Relaxed surfaces of Si2Al2O7 (P-1)

Miller indices refer to the conventional cell with roughly a = 5.1 Å, b = 6.6 Å, c = 6.3 Å, alpha = 64.1°, beta = 103.4°, gamma = 108.7°. A slab's termination, or an adsorbate's site, needn't be the most stable one. Unless it was free, the lattice is the bulk crystal's, which may come from another functional.

A (010) slab (8 Al, 28 O and 8 Si atoms), relaxed in r2SCAN:
44
Lattice="5.1323 0 0 -1.6035 6.1526 0 0 0 24.6648" pbc="T T F"
O 0.364 4.492 6.805
O 1.975 1.403 6.915
Si 0.401 5.97 7.411
Al 1.116 3.228 7.833
O 2.887 3.705 7.768
O 3.56 0.004 7.985
Al 3.383 1.928 8.103
O -0.074 2.125 8.608
O -0.762 5.936 8.626
Si 2.852 5.011 8.974
O 2.218 1.869 9.472
O 1.333 4.245 9.513
Si 0.747 1.092 9.925
O 3.701 4.041 10.129
O 4.4 0.217 10.305
Al 2.37 3.089 10.858
Al 0.11 4.339 10.916
O 1.797 0.019 10.997
O 0.588 2.38 11.171
Si 3.358 0.218 11.774
O 3.312 1.959 11.889
O 1.825 4.582 11.959
O -0.459 4.006 12.706
O 4.789 0.477 12.776
Si -0.389 2.217 12.891
O 2.381 0.055 13.494
O 1.172 2.417 13.668
Al 1.256 4.249 13.748
Al -1.005 5.499 13.807
O 3.701 2.219 14.36
O 2.797 4.547 14.536
Si 2.222 1.343 14.739
O 0.751 0.567 15.193
O 0.033 4.343 15.152
Si 3.645 3.577 15.691
O 2.128 2.652 16.039
O 3.043 0.311 16.057
Al 4.719 0.507 16.562
O -0.591 2.431 16.68
Al 0.249 5.36 16.832
O 3.611 4.883 16.897
Si 0.965 2.618 17.254
O 0.994 1.033 17.75
O 1.001 4.096 17.86

A (-121) slab (16 Al, 56 O and 16 Si atoms), relaxed in r2SCAN:
88
Lattice="7.0928 0 0 -0.9494 8.1638 0 0 0 26.6777" pbc="T T F"
O 0.459 7.35 6.867
O 5.019 6.494 7.379
O 4.761 2.221 7.783
O 2.488 5.884 7.85
Al 1.825 7.646 7.922
O -0.159 5.015 8.044
Si -0.584 6.823 7.989
O 2.398 1.338 8.227
Al 5.767 3.745 8.195
O -0.02 0.549 8.516
Si 3.377 2.756 8.622
O 4.162 4.322 8.61
Si 3.955 6.153 8.636
O 3.412 7.832 8.779
O 1.79 3.364 8.89
Al 5.45 0.978 9.136
Si 0.956 1.796 9.085
Al 1.345 5.139 9.076
O 0.746 6.968 9.283
O 6.529 2.684 9.428
O 5.292 6.369 9.731
O 3.892 2.214 10.142
O 2.677 5.647 10.374
O 1.354 1.447 10.662
O 0.169 5.13 10.878
O 5.861 0.817 10.992
Al 1.287 6.812 11.089
Al 5.386 2.709 11.233
O 4.856 4.422 11.345
Si 5.769 5.957 11.313
O 3.246 0.092 11.391
Si 2.789 1.776 11.638
O -0.362 7.398 11.716
O 2.41 3.519 11.783
Si 3.324 5.029 11.971
Si 0.217 0.943 12.084
O -0.192 2.671 12.132
O 4.313 6.49 12.118
Al 4.741 0.012 12.363
Al 0.754 4.139 12.368
O 4.268 1.982 12.521
O 1.824 5.798 12.631
O 1.726 1.285 12.97
O 6.45 5.283 13.261
O 6.23 0.59 13.417
O 3.861 4.588 13.708
O 3.764 0.075 14.046
O 1.319 3.892 14.157
Al 4.834 1.734 14.31
Al 0.847 5.861 14.314
O 5.78 3.203 14.545
Si 5.371 4.93 14.594
O 0.325 7.547 14.56
Si 2.264 0.845 14.707
O 3.178 2.354 14.895
Si 2.798 4.097 15.04
O 5 6.64 14.962
O 0.731 1.452 15.333
O 2.342 5.781 15.287
Al 0.202 3.164 15.445
Si 5.962 8.08 15.365
Al 3.351 7.225 15.589
O -0.273 5.057 15.686
O 5.419 0.744 15.8
O 4.233 4.426 16.015
O 2.91 0.226 16.304
O 1.695 3.659 16.535
O -0.654 7.668 16.947
O 6.151 3.19 17.249
O 3.892 7.069 17.395
Al 0.138 4.896 17.541
Al 4.243 0.734 17.601
Si 4.632 4.077 17.592
O 3.798 2.509 17.788
O 1.227 6.205 17.899
Si 0.684 7.884 18.042
O 1.426 1.552 18.068
Si 2.211 3.118 18.056
O 5.608 5.324 18.162
Al -0.18 2.128 18.482
O 3.19 4.535 18.451
O 5.746 0.858 18.633
Si 5.222 7.214 18.689
Al 2.814 6.391 18.755
O 2.15 8.153 18.828
O 0.826 3.652 18.895
O -0.381 7.543 19.299
O 4.179 6.687 19.811
